Relaxed surfaces of In2S2Se (I41/amd)

Miller indices refer to the conventional cell with roughly a = 7.8 Å, c = 33.0 Å. A slab's termination, or an adsorbate's site, needn't be the most stable one. Unless it was free, the lattice is the bulk crystal's, which may come from another functional.

A (001) slab (16 In, 16 S and 8 Se atoms), relaxed in r2SCAN:
40
Lattice="7.7374 0 0 0 7.7374 0 0 0 28.281" pbc="T T F"
S 0 4.061 7.022
S 0 7.545 7.022
Se 3.869 3.959 7.337
Se 3.869 7.647 7.337
In 1.877 5.803 7.555
In 5.861 5.803 7.555
In 0 1.934 8.386
In 3.869 0.068 9.98
S 1.949 1.934 10.013
S 5.788 1.934 10.013
In 3.869 3.801 9.98
S 2.007 5.803 10.094
S 5.73 5.803 10.094
In 0 5.803 11.553
Se 3.869 0.01 12.635
Se 3.869 3.859 12.635
In 2.025 1.934 12.706
In 5.712 1.934 12.706
S 0 0.177 12.892
S 0 3.692 12.892
S 1.758 1.934 15.389
S 5.98 1.934 15.389
In 0 3.959 15.575
Se 1.925 5.803 15.646
Se 5.813 5.803 15.646
In 0 7.647 15.575
In 3.869 1.934 16.728
S 3.869 3.941 18.187
S 3.869 7.665 18.187
S 0 3.884 18.268
In 1.867 5.803 18.301
In 5.871 5.803 18.301
S 0 7.722 18.268
In 0 1.934 19.895
In 3.869 0.058 20.726
In 3.869 3.811 20.726
Se 2.025 5.803 20.944
Se 5.712 5.803 20.944
S 2.127 1.934 21.259
S 5.61 1.934 21.259
